Relaxed point defects in Gd2Ge2O7 (P41212)

Each is one defect in a periodic cell, named by the atoms that it adds and removes. Nearby atoms may have rearranged, and its site needn't be the most stable one. Unless it was free, the lattice is the bulk crystal's, which may come from another functional.

One O vacancy (Gd16Ge16O55), relaxed in HSE06:
87
Lattice="6.8945 -6.8945 0 13.7891 0 0 0 0 12.5556" pbc="T T T"
O 5.58 -4.424 0.56
O 12.47 -4.422 0.592
O 9.921 -5.789 0.906
O 16.822 -5.791 0.892
Gd 14.625 -4.477 1.448
O 7.409 -6.705 1.498
Gd 7.723 -4.486 1.466
Ge 11.005 -4.519 1.52
Ge 17.906 -4.518 1.503
O 14.315 -6.703 1.591
O 9.796 -3.273 1.564
O 16.709 -3.263 1.554
Ge 6.222 -1.061 1.627
Ge 13.103 -1.085 1.556
Gd 2.586 -1.038 1.705
Gd 9.5 -1.041 1.683
O 7.305 -2.335 2.234
O 14.216 -2.316 2.231
O 11.66 -0.986 2.541
O 4.752 -0.983 2.553
O 4.789 -4.775 3.123
O 11.654 -4.798 3.145
O 7.859 -4.765 3.727
O 14.764 -4.757 3.726
O 2.33 -0.413 4.047
O 9.223 -0.422 4.044
Gd 7.923 -2.6 4.589
Gd 14.812 -2.607 4.601
Ge 7.963 -6.221 4.67
Ge 14.853 -6.223 4.658
O 3.256 -2.923 4.702
O 10.145 -2.928 4.711
O 6.703 -0.528 4.708
O 13.605 -0.522 4.729
Ge 4.509 -4.124 4.751
Ge 11.4 -4.126 4.766
Gd 4.478 -0.846 4.823
Gd 11.38 -0.849 4.814
O 5.773 -3.032 5.373
O 12.664 -3.029 5.362
O 11.324 -5.59 5.705
O 18.213 -5.585 5.689
O 8.269 -5.551 6.286
O 15.12 -5.57 6.284
O 8.202 -2.466 6.856
O 15.106 -2.487 6.873
O 3.867 -1.127 7.192
O 10.761 -1.13 7.195
Gd 6.056 -2.412 7.727
O 10.851 -3.657 7.85
Ge 2.778 -2.394 7.81
Ge 9.665 -2.393 7.796
Gd 12.938 -2.41 7.757
O 13.275 -0.178 7.806
Ge 7.576 -5.822 7.891
Ge 14.466 -5.832 7.911
O 3.985 -3.642 7.895
O 6.367 -0.191 7.864
Gd 11.19 -5.87 7.972
Gd 18.1 -5.882 7.98
O 6.505 -4.556 8.534
O 13.37 -4.569 8.514
O 15.938 -5.938 8.836
O 9.004 -5.944 8.879
O 2.108 -2.097 9.427
O 8.98 -2.149 9.415
O 5.893 -2.103 10.001
O 12.759 -2.108 9.969
O 18.473 -6.362 10.327
O 11.45 -6.459 10.352
Gd 5.765 -4.217 10.852
Gd 12.748 -4.201 10.874
Ge 5.854 -0.634 10.943
Ge 13.044 -0.566 10.889
O 14.002 -6.335 10.976
O 10.504 -4.004 11.013
O 17.38 -3.946 11.028
Ge 9.233 -2.827 11.032
Gd 9.342 -6.074 11.114
Gd 16.267 -6.098 11.091
Ge 16.128 -2.753 11.054
O 7.98 -4.006 11.586
O 14.869 -3.82 11.677
O 9.264 -1.367 11.976
O 2.461 -1.288 11.984
O 5.589 -1.336 12.549
O 12.476 -1.339 12.496
